Relaxed structures from a DFT study of RuO(CH2CHCHCH2) adsorbed on Ru(10-15)

They can include metastable forms and reference structures, such as a clean host or a free molecule. Learned potentials proposed many of the starting structures, and made any amorphous part.

A slab (C4H6ORu81), relaxed in rev-vdW-DF2 with the first 40 atoms held:
92
Lattice="12.5651 0 0 -1.1695 10.7792 0 0 0 22.5" pbc="T T F"
Ru 6.883 0.747 6
Ru 6.591 3.442 6
Ru 6.299 6.136 6
Ru 6.006 8.831 6
Ru 0.308 0.034 6.134
Ru 0.016 2.728 6.134
Ru -0.276 5.423 6.134
Ru -0.569 8.118 6.134
Ru 4.544 1.856 6.804
Ru 4.252 4.551 6.804
Ru 3.96 7.246 6.804
Ru 3.667 9.941 6.804
Ru 10.535 1.143 6.937
Ru 10.242 3.838 6.937
Ru 9.95 6.533 6.937
Ru 9.657 9.227 6.937
Ru 2.498 0.271 7.607
Ru 2.205 2.966 7.607
Ru 1.913 5.661 7.607
Ru 1.621 8.355 7.607
Ru 8.196 2.252 7.741
Ru 7.903 4.947 7.741
Ru 7.611 7.642 7.741
Ru 7.318 10.337 7.741
Ru 0.159 1.381 8.411
Ru -0.134 4.075 8.411
Ru -0.426 6.77 8.411
Ru -0.718 9.465 8.411
Ru 6.149 0.667 8.544
Ru 5.857 3.362 8.544
Ru 5.564 6.057 8.544
Ru 5.272 8.752 8.544
Ru 10.385 2.49 9.214
Ru 10.092 5.185 9.214
Ru 9.8 7.88 9.214
Ru 9.508 10.574 9.214
Ru 3.81 1.777 9.348
Ru 3.518 4.471 9.348
Ru 3.225 7.166 9.348
Ru 2.933 9.861 9.348
Ru 8.342 0.903 10.019
Ru 8.056 3.604 10.011
Ru 7.767 6.294 10.014
Ru 7.475 8.99 10.011
Ru 1.754 0.19 10.127
Ru 1.465 2.894 10.108
Ru 1.18 5.578 10.118
Ru 0.882 8.273 10.108
Ru 5.986 2.016 10.823
Ru 5.714 4.707 10.791
Ru 5.42 7.409 10.791
Ru 5.115 10.095 10.82
Ru 11.981 1.296 10.91
Ru 11.678 3.996 10.941
Ru 11.384 6.693 10.938
Ru 11.111 9.383 10.94
Ru 3.961 0.435 11.552
Ru 3.63 3.12 11.646
Ru 3.34 5.815 11.645
Ru 3.049 8.506 11.64
Ru 9.631 2.406 11.726
Ru 9.346 5.103 11.739
Ru 9.046 7.799 11.744
Ru 8.749 10.501 11.743
Ru 1.277 4.221 12.33
Ru 0.994 6.92 12.327
Ru 1.558 1.627 12.385
Ru 0.721 9.518 12.424
Ru 7.598 0.823 12.467
Ru 7.256 3.508 12.48
Ru 6.959 6.21 12.474
Ru 6.682 8.905 12.478
Ru 11.891 2.658 13.126
Ru 11.604 5.371 13.091
Ru 11.311 8.023 13.088
Ru 10.985 10.742 13.138
Ru 5.028 4.618 13.217
Ru 4.732 7.343 13.218
Ru 5.253 2.005 13.304
Ru 4.392 9.937 13.3
Ru 2.991 0.299 14.016
O 4.868 0.514 14.577
H 10.503 0.634 15.213
C 11.52 1.038 15.161
C 11.646 2.482 15.224
C 0.018 0.088 15.286
C 1.433 0.451 15.441
H 10.726 3.012 15.498
H 11.125 9.865 15.628
H -0.027 2.889 15.714
H 1.589 1.492 15.771
H 0.804 10.506 16.09

A slab (C4H6ORu81), relaxed in rev-vdW-DF2 with the first 40 atoms held:
92
Lattice="12.5651 0 0 -1.1695 10.7792 0 0 0 22.5" pbc="T T F"
Ru 6.883 0.747 6
Ru 6.591 3.442 6
Ru 6.299 6.136 6
Ru 6.006 8.831 6
Ru 0.308 0.034 6.134
Ru 0.016 2.728 6.134
Ru -0.276 5.423 6.134
Ru -0.569 8.118 6.134
Ru 4.544 1.856 6.804
Ru 4.252 4.551 6.804
Ru 3.96 7.246 6.804
Ru 3.667 9.941 6.804
Ru 10.535 1.143 6.937
Ru 10.242 3.838 6.937
Ru 9.95 6.533 6.937
Ru 9.657 9.227 6.937
Ru 2.498 0.271 7.607
Ru 2.205 2.966 7.607
Ru 1.913 5.661 7.607
Ru 1.621 8.355 7.607
Ru 8.196 2.252 7.741
Ru 7.903 4.947 7.741
Ru 7.611 7.642 7.741
Ru 7.318 10.337 7.741
Ru 0.159 1.381 8.411
Ru -0.134 4.075 8.411
Ru -0.426 6.77 8.411
Ru -0.718 9.465 8.411
Ru 6.149 0.667 8.544
Ru 5.857 3.362 8.544
Ru 5.564 6.057 8.544
Ru 5.272 8.752 8.544
Ru 10.385 2.49 9.214
Ru 10.092 5.185 9.214
Ru 9.8 7.88 9.214
Ru 9.508 10.574 9.214
Ru 3.81 1.777 9.348
Ru 3.518 4.471 9.348
Ru 3.225 7.166 9.348
Ru 2.933 9.861 9.348
Ru 8.331 0.908 10.035
Ru 8.039 3.603 10.006
Ru 7.765 6.296 10.008
Ru 7.461 8.982 10.006
Ru 1.757 0.189 10.121
Ru 1.466 2.889 10.12
Ru 1.185 5.582 10.116
Ru 0.891 8.272 10.111
Ru 6.008 2.015 10.798
Ru 5.71 4.716 10.797
Ru 5.412 7.405 10.798
Ru 5.129 10.096 10.799
Ru 11.986 1.302 10.928
Ru 11.678 3.999 10.928
Ru 11.376 6.687 10.946
Ru 11.098 9.373 10.925
Ru 3.902 0.423 11.6
Ru 3.625 3.127 11.637
Ru 3.045 8.515 11.645
Ru 9.622 2.479 11.744
Ru 9.331 5.094 11.731
Ru 3.334 5.819 11.652
Ru 9.042 7.801 11.73
Ru 8.764 10.423 11.736
Ru 1.624 1.542 12.308
Ru 1.297 4.251 12.326
Ru 0.975 6.921 12.328
Ru 0.727 9.601 12.316
Ru 7.236 3.54 12.478
Ru 6.961 6.213 12.474
Ru 6.677 8.87 12.475
Ru 7.557 0.821 12.607
Ru 11.615 5.331 13.087
Ru 11.324 8.061 13.088
Ru 10.967 10.774 13.141
Ru 5.21 1.971 13.239
Ru 11.831 2.587 13.157
Ru 5.008 4.652 13.227
Ru 4.726 7.317 13.228
Ru 4.396 10.033 13.277
Ru 9.965 1.028 13.818
O 11.789 1.255 14.707
C 5.258 0.482 15.033
C 7.702 0.949 15.055
H 7.377 1.997 15.102
H 5.122 1.603 15.208
C 5.434 10.773 15.171
H 3.257 10.726 15.506
C 9.007 0.702 15.627
H 5.635 9.841 15.709
H 8.054 10.457 15.962
H 9.419 1.474 16.291

A slab (C4H6ORu81), relaxed in rev-vdW-DF2 with the first 40 atoms held:
92
Lattice="12.5651 0 0 -1.1695 10.7792 0 0 0 22.5" pbc="T T F"
Ru 6.883 0.747 6
Ru 6.591 3.442 6
Ru 6.299 6.136 6
Ru 6.006 8.831 6
Ru 0.308 0.034 6.134
Ru 0.016 2.728 6.134
Ru -0.276 5.423 6.134
Ru -0.569 8.118 6.134
Ru 4.544 1.856 6.804
Ru 4.252 4.551 6.804
Ru 3.96 7.246 6.804
Ru 3.667 9.941 6.804
Ru 10.535 1.143 6.937
Ru 10.242 3.838 6.937
Ru 9.95 6.533 6.937
Ru 9.657 9.227 6.937
Ru 2.498 0.271 7.607
Ru 2.205 2.966 7.607
Ru 1.913 5.661 7.607
Ru 1.621 8.355 7.607
Ru 8.196 2.252 7.741
Ru 7.903 4.947 7.741
Ru 7.611 7.642 7.741
Ru 7.318 10.337 7.741
Ru 0.159 1.381 8.411
Ru -0.134 4.075 8.411
Ru -0.426 6.77 8.411
Ru -0.718 9.465 8.411
Ru 6.149 0.667 8.544
Ru 5.857 3.362 8.544
Ru 5.564 6.057 8.544
Ru 5.272 8.752 8.544
Ru 10.385 2.49 9.214
Ru 10.092 5.185 9.214
Ru 9.8 7.88 9.214
Ru 9.508 10.574 9.214
Ru 3.81 1.777 9.348
Ru 3.518 4.471 9.348
Ru 3.225 7.166 9.348
Ru 2.933 9.861 9.348
Ru 8.327 0.917 10.002
Ru 8.056 3.603 10.007
Ru 7.763 6.297 10.01
Ru 7.459 8.984 10.013
Ru 1.763 0.179 10.128
Ru 1.477 2.882 10.122
Ru 1.189 5.576 10.114
Ru 0.883 8.28 10.128
Ru 6.002 2.021 10.802
Ru 5.709 4.704 10.803
Ru 5.421 7.414 10.794
Ru 5.127 10.101 10.787
Ru 11.681 3.992 10.93
Ru 11.112 9.4 10.946
Ru 11.971 1.291 10.962
Ru 11.387 6.69 10.95
Ru 3.635 3.121 11.648
Ru 3.359 5.813 11.644
Ru 3.054 8.515 11.641
Ru 3.918 0.424 11.658
Ru 9.629 2.417 11.723
Ru 9.337 5.102 11.73
Ru 9.061 7.755 11.732
Ru 8.753 10.562 11.671
Ru 1.575 1.53 12.338
Ru 1.286 4.227 12.321
Ru 1.046 6.921 12.314
Ru 0.693 9.603 12.356
Ru 7.545 0.828 12.477
Ru 7.265 3.522 12.472
Ru 6.971 6.208 12.474
Ru 6.697 8.909 12.602
Ru 11.896 2.697 13.098
Ru 11.639 5.331 13.116
Ru 5.311 1.947 13.233
Ru 5.031 4.636 13.238
Ru 4.744 7.337 13.233
Ru 11.325 7.998 13.181
Ru 4.443 10.027 13.233
Ru 10.932 10.732 13.169
Ru 8.788 9.108 13.908
O 9.798 10.606 14.64
H 9.008 6.526 14.982
C 11.754 6.698 14.978
H 11.38 5.624 15.09
C 9.364 7.497 15.346
C 10.801 7.705 15.337
H 0.204 6.816 15.364
C 8.45 8.392 15.946
H 11.167 8.59 15.869
H 7.419 8.07 16.096
H 8.812 9.187 16.603

A slab (C4H6ORu81), relaxed in rev-vdW-DF2 with the first 40 atoms held:
92
Lattice="12.5651 0 0 -1.1695 10.7792 0 0 0 22.5" pbc="T T F"
Ru 6.883 0.747 6
Ru 6.591 3.442 6
Ru 6.299 6.136 6
Ru 6.006 8.831 6
Ru 0.308 0.034 6.134
Ru 0.016 2.728 6.134
Ru -0.276 5.423 6.134
Ru -0.569 8.118 6.134
Ru 4.544 1.856 6.804
Ru 4.252 4.551 6.804
Ru 3.96 7.246 6.804
Ru 3.667 9.941 6.804
Ru 10.535 1.143 6.937
Ru 10.242 3.838 6.937
Ru 9.95 6.533 6.937
Ru 9.657 9.227 6.937
Ru 2.498 0.271 7.607
Ru 2.205 2.966 7.607
Ru 1.913 5.661 7.607
Ru 1.621 8.355 7.607
Ru 8.196 2.252 7.741
Ru 7.903 4.947 7.741
Ru 7.611 7.642 7.741
Ru 7.318 10.337 7.741
Ru 0.159 1.381 8.411
Ru -0.134 4.075 8.411
Ru -0.426 6.77 8.411
Ru -0.718 9.465 8.411
Ru 6.149 0.667 8.544
Ru 5.857 3.362 8.544
Ru 5.564 6.057 8.544
Ru 5.272 8.752 8.544
Ru 10.385 2.49 9.214
Ru 10.092 5.185 9.214
Ru 9.8 7.88 9.214
Ru 9.508 10.574 9.214
Ru 3.81 1.777 9.348
Ru 3.518 4.471 9.348
Ru 3.225 7.166 9.348
Ru 2.933 9.861 9.348
Ru 8.346 0.908 10.019
Ru 8.058 3.604 10.011
Ru 7.765 6.293 10.015
Ru 7.473 8.992 10.015
Ru 1.761 0.194 10.131
Ru 1.469 2.886 10.106
Ru 1.184 5.583 10.119
Ru 0.887 8.258 10.083
Ru 5.99 2.018 10.821
Ru 5.714 4.71 10.791
Ru 5.424 7.41 10.793
Ru 5.108 10.095 10.823
Ru 11.973 1.297 10.947
Ru 11.678 4.008 10.931
Ru 11.38 6.697 10.943
Ru 11.084 9.38 10.93
Ru 3.965 0.436 11.566
Ru 3.632 3.127 11.648
Ru 3.345 5.81 11.645
Ru 3.057 8.508 11.632
Ru 9.345 5.109 11.74
Ru 9.05 7.801 11.723
Ru 8.745 10.496 11.742
Ru 9.616 2.412 11.75
Ru 1.276 4.228 12.326
Ru 1.02 6.92 12.312
Ru 0.713 9.539 12.33
Ru 1.546 1.615 12.406
Ru 7.601 0.827 12.465
Ru 7.261 3.516 12.481
Ru 6.957 6.209 12.477
Ru 6.67 8.914 12.484
Ru 11.857 2.693 13.082
Ru 11.621 5.357 13.084
Ru 11.062 10.772 13.139
Ru 5.03 4.625 13.223
Ru 4.734 7.346 13.218
Ru 11.384 8.094 13.156
Ru 5.253 2.01 13.309
Ru 4.388 9.949 13.309
Ru 2.936 0.246 13.993
O 4.832 0.528 14.563
C 10.879 9.225 15.122
C -0.338 8.744 15.187
C 10.474 10.623 15.156
H 10.572 0.016 15.305
H 10.076 8.486 15.269
C 0.842 9.63 15.322
H -0.2 7.723 15.563
H 12.278 0.533 15.729
H 1.724 9.061 15.657
H 0.642 10.481 16.02

A slab (C4H6ORu81), relaxed in rev-vdW-DF2 with the first 40 atoms held:
92
Lattice="12.5651 0 0 -1.1695 10.7792 0 0 0 22.5" pbc="T T F"
Ru 6.883 0.747 6
Ru 6.591 3.442 6
Ru 6.299 6.136 6
Ru 6.006 8.831 6
Ru 0.308 0.034 6.134
Ru 0.016 2.728 6.134
Ru -0.276 5.423 6.134
Ru -0.569 8.118 6.134
Ru 4.544 1.856 6.804
Ru 4.252 4.551 6.804
Ru 3.96 7.246 6.804
Ru 3.667 9.941 6.804
Ru 10.535 1.143 6.937
Ru 10.242 3.838 6.937
Ru 9.95 6.533 6.937
Ru 9.657 9.227 6.937
Ru 2.498 0.271 7.607
Ru 2.205 2.966 7.607
Ru 1.913 5.661 7.607
Ru 1.621 8.355 7.607
Ru 8.196 2.252 7.741
Ru 7.903 4.947 7.741
Ru 7.611 7.642 7.741
Ru 7.318 10.337 7.741
Ru 0.159 1.381 8.411
Ru -0.134 4.075 8.411
Ru -0.426 6.77 8.411
Ru -0.718 9.465 8.411
Ru 6.149 0.667 8.544
Ru 5.857 3.362 8.544
Ru 5.564 6.057 8.544
Ru 5.272 8.752 8.544
Ru 10.385 2.49 9.214
Ru 10.092 5.185 9.214
Ru 9.8 7.88 9.214
Ru 9.508 10.574 9.214
Ru 3.81 1.777 9.348
Ru 3.518 4.471 9.348
Ru 3.225 7.166 9.348
Ru 2.933 9.861 9.348
Ru 8.34 0.903 10.006
Ru 8.055 3.601 10.005
Ru 7.753 6.295 10.006
Ru 7.457 8.99 10.022
Ru 1.763 0.19 10.126
Ru 1.475 2.89 10.114
Ru 1.188 5.577 10.114
Ru 0.884 8.279 10.132
Ru 5.999 2.019 10.796
Ru 5.71 4.705 10.796
Ru 5.421 7.416 10.813
Ru 5.133 10.086 10.819
Ru 11.995 1.298 10.932
Ru 11.39 6.688 10.947
Ru 11.101 9.382 10.948
Ru 11.677 4.006 10.962
Ru 3.626 3.12 11.636
Ru 3.342 5.823 11.641
Ru 3.03 8.515 11.644
Ru 3.922 0.419 11.65
Ru 9.629 2.397 11.708
Ru 9.329 5.108 11.723
Ru 9.083 7.714 11.739
Ru 8.787 10.584 11.719
Ru 1.611 1.557 12.319
Ru 1.318 4.245 12.32
Ru 1.014 6.894 12.333
Ru 0.677 9.625 12.35
Ru 7.521 0.855 12.476
Ru 7.262 3.515 12.471
Ru 6.941 6.172 12.477
Ru 6.62 8.893 12.615
Ru 11.926 2.663 13.133
Ru 11.632 5.363 13.141
Ru 11.26 8.011 13.115
Ru 5.303 1.944 13.224
Ru 5.011 4.628 13.224
Ru 4.673 7.296 13.247
Ru 10.959 10.737 13.192
Ru 4.377 10.053 13.251
Ru 8.95 9.172 13.73
O 7.275 9.034 14.517
H 10.036 2.254 15.052
C 11.114 2.452 15.072
C 11.588 3.821 15.053
C 12.012 1.331 15.214
H 10.802 4.583 15.225
C 10.418 10.728 15.316
H 0.473 1.55 15.524
H -0.032 4.041 15.557
H 9.358 10.588 15.602
H 11.092 10.071 15.871

A slab (C4H6ORu81), relaxed in rev-vdW-DF2 with the first 40 atoms held:
92
Lattice="12.5651 0 0 -1.1695 10.7792 0 0 0 22.5" pbc="T T F"
Ru 6.883 0.747 6
Ru 6.591 3.442 6
Ru 6.299 6.136 6
Ru 6.006 8.831 6
Ru 0.308 0.034 6.134
Ru 0.016 2.728 6.134
Ru -0.276 5.423 6.134
Ru -0.569 8.118 6.134
Ru 4.544 1.856 6.804
Ru 4.252 4.551 6.804
Ru 3.96 7.246 6.804
Ru 3.667 9.941 6.804
Ru 10.535 1.143 6.937
Ru 10.242 3.838 6.937
Ru 9.95 6.533 6.937
Ru 9.657 9.227 6.937
Ru 2.498 0.271 7.607
Ru 2.205 2.966 7.607
Ru 1.913 5.661 7.607
Ru 1.621 8.355 7.607
Ru 8.196 2.252 7.741
Ru 7.903 4.947 7.741
Ru 7.611 7.642 7.741
Ru 7.318 10.337 7.741
Ru 0.159 1.381 8.411
Ru -0.134 4.075 8.411
Ru -0.426 6.77 8.411
Ru -0.718 9.465 8.411
Ru 6.149 0.667 8.544
Ru 5.857 3.362 8.544
Ru 5.564 6.057 8.544
Ru 5.272 8.752 8.544
Ru 10.385 2.49 9.214
Ru 10.092 5.185 9.214
Ru 9.8 7.88 9.214
Ru 9.508 10.574 9.214
Ru 3.81 1.777 9.348
Ru 3.518 4.471 9.348
Ru 3.225 7.166 9.348
Ru 2.933 9.861 9.348
Ru 8.349 0.903 10.022
Ru 8.056 3.606 10.011
Ru 7.764 6.296 10.016
Ru 7.472 8.991 10.016
Ru 1.754 0.189 10.127
Ru 1.467 2.891 10.095
Ru 1.18 5.578 10.118
Ru 0.883 8.265 10.107
Ru 5.99 2.023 10.821
Ru 5.716 4.71 10.79
Ru 5.423 7.412 10.793
Ru 5.11 10.091 10.823
Ru 11.985 1.308 10.937
Ru 11.678 3.996 10.938
Ru 11.381 6.681 10.937
Ru 11.098 9.39 10.932
Ru 3.981 0.423 11.54
Ru 3.635 3.129 11.641
Ru 3.338 5.814 11.649
Ru 3.042 8.513 11.642
Ru 9.616 2.406 11.735
Ru 9.341 5.101 11.74
Ru 9.04 7.799 11.749
Ru 8.751 10.498 11.754
Ru 1.271 4.215 12.329
Ru 0.988 6.925 12.326
Ru 1.604 1.628 12.378
Ru 0.691 9.506 12.376
Ru 7.598 0.827 12.465
Ru 7.258 3.512 12.482
Ru 6.956 6.215 12.478
Ru 6.67 8.914 12.488
Ru 11.898 2.658 13.116
Ru 11.607 5.346 13.087
Ru 11.287 8.016 13.082
Ru 5.028 4.63 13.22
Ru 4.725 7.353 13.219
Ru 11.045 10.742 13.171
Ru 5.248 2.018 13.307
Ru 4.358 9.969 13.313
Ru 2.911 0.399 13.991
O 4.849 0.56 14.576
C 11.739 1.165 14.968
H 10.68 1.092 15.23
H 12.169 2.19 15.165
C 0.01 0.052 15.344
C 1.423 0.096 15.714
H 1.795 2.25 15.696
H 10.878 9.944 15.716
C 2.223 1.256 15.852
H 0.619 9.947 16.166
H 3.08 1.219 16.53
